Relaxed structures: P-4m2 AlInP2(100) [zincblende (110)] on Pm-3m CsCl(110)

1 cell of AlInP2(100) on 1 of CsCl(110), with [010] along [001]; the film is strained by +2.3% and +1.8% in the plane and −1.1% along its normal. The learned potential PET-MAD placed the film on the substrate, for up to three pairs of terminations. DFT then relaxed up to 6 Å on each side of the interface, with the rest of the substrate held and the rest of the film rigid, and the same atoms of each slab alone.

The interface (5 Al, 7 Cl, 7 Cs, 5 In and 10 P atoms), relaxed in r2SCAN+rVV10:
34
Lattice="4.0925 0 0 0 5.7877 0 0 0 51.84" pbc="T T F"
Cs 0.004 -0.001 6.745
Cl 2.047 2.89 6.765
Cl 2.044 0.001 9.611
Cs 0.008 2.9 9.633
Cs 0 0 12.543
Cl 2.046 2.894 12.543
Cl 2.046 0 15.437
Cs 0 2.894 15.437
Cs 0 0 18.331
Cl 2.046 2.894 18.331
Cl 2.054 5.784 21.164
Cs 0.006 2.901 21.277
Cs 0.012 0.068 24.005
Cl 2.054 2.842 24.331
P 0 4.738 27.113
In 2.046 3.344 27.323
P 2.046 1.473 29.03
Al 0 0.175 29.099
In 2.044 3.093 31.046
P 4.09 4.641 31.087
Al 4.09 0.214 33.039
P 2.045 1.5 33.04
In 2.042 3.109 35.016
P 4.091 4.66 35.017
Al 4.09 0.214 36.993
P 2.045 1.5 36.993
In 2.042 3.109 38.97
P 4.091 4.66 38.97
Al 0.002 0.233 40.92
P 2.049 1.534 40.976
P 0.007 4.638 42.882
In 2.054 3.108 43.028
Al 0.002 0.592 44.456
P 2.05 1.604 45.105

The strained slab of P-4m2 AlInP2(100) [zincblende (110)] alone (5 Al, 5 In and 10 P atoms), relaxed in r2SCAN+rVV10:
20
Lattice="4.0925 0 0 0 5.7877 0 0 0 32" pbc="T T F"
P 4.089 4.825 6.934
In 2.043 3.515 7.493
Al 4.089 0.216 8.982
P 2.043 1.513 9.012
In 2.042 3.122 11.031
P 4.088 4.678 11.009
Al 4.086 0.217 12.992
P 2.041 1.502 12.992
In 2.039 3.112 14.969
P 4.087 4.663 14.97
Al 4.086 0.217 16.946
P 2.041 1.502 16.946
In 2.039 3.112 18.923
P 4.087 4.663 18.923
Al 4.091 0.236 20.873
P 2.045 1.536 20.928
P 0.003 4.64 22.835
In 2.051 3.111 22.981
Al 4.09 0.595 24.409
P 2.047 1.607 25.058

The interface (5 Al, 7 Cl, 7 Cs, 5 In and 10 P atoms), relaxed in r2SCAN+rVV10:
34
Lattice="4.0925 0 0 0 5.7877 0 0 0 51.2" pbc="T T F"
Cs 0.004 -0.001 6.516
Cl 2.047 2.89 6.537
Cl 2.044 0.001 9.383
Cs 0.008 2.9 9.404
Cs 0 0 12.315
Cl 2.046 2.894 12.315
Cl 2.046 0 15.209
Cs 0 2.894 15.209
Cs 0 0 18.103
Cl 2.046 2.894 18.103
Cl 2.059 0.004 20.946
Cs 0.008 2.917 21.066
Cs 0.033 0.128 23.78
Cl 2.105 2.793 24.376
P 0.083 4.605 26.723
Al 2.128 3.463 26.92
In 0.083 0.352 28.719
P 2.13 1.883 28.702
Al 2.132 3.245 30.695
P 0.086 4.542 30.709
In 0.085 0.35 32.682
P 2.133 1.901 32.683
Al 2.132 3.243 34.659
P 0.087 4.528 34.659
In 0.085 0.35 36.636
P 2.133 1.901 36.636
Al 2.132 3.243 38.613
P 0.087 4.528 38.613
In 0.09 0.366 40.557
P 2.137 1.927 40.6
Al 2.141 3.27 42.617
P 0.095 4.555 42.588
In 0.09 0.775 44.097
P 2.139 2.076 44.663

The strained slab of P-4m2 AlInP2(100) [zincblende (110)] alone (5 Al, 5 In and 10 P atoms), relaxed in r2SCAN+rVV10:
20
Lattice="4.0925 0 0 0 5.7877 0 0 0 32" pbc="T T F"
P 0.095 4.658 6.943
Al 2.139 3.648 7.592
In 0.099 0.378 9.018
P 2.144 1.908 9.167
Al 2.139 3.293 11.125
P 0.093 4.592 11.072
In 0.087 0.38 13.076
P 2.135 1.931 13.076
Al 2.134 3.272 15.053
P 0.089 4.558 15.053
In 0.087 0.38 17.03
P 2.135 1.931 17.03
Al 2.134 3.272 19.006
P 0.089 4.558 19.007
In 0.092 0.396 20.95
P 2.14 1.957 20.994
Al 2.144 3.3 23.01
P 0.097 4.585 22.981
In 0.093 0.805 24.491
P 2.142 2.106 25.057
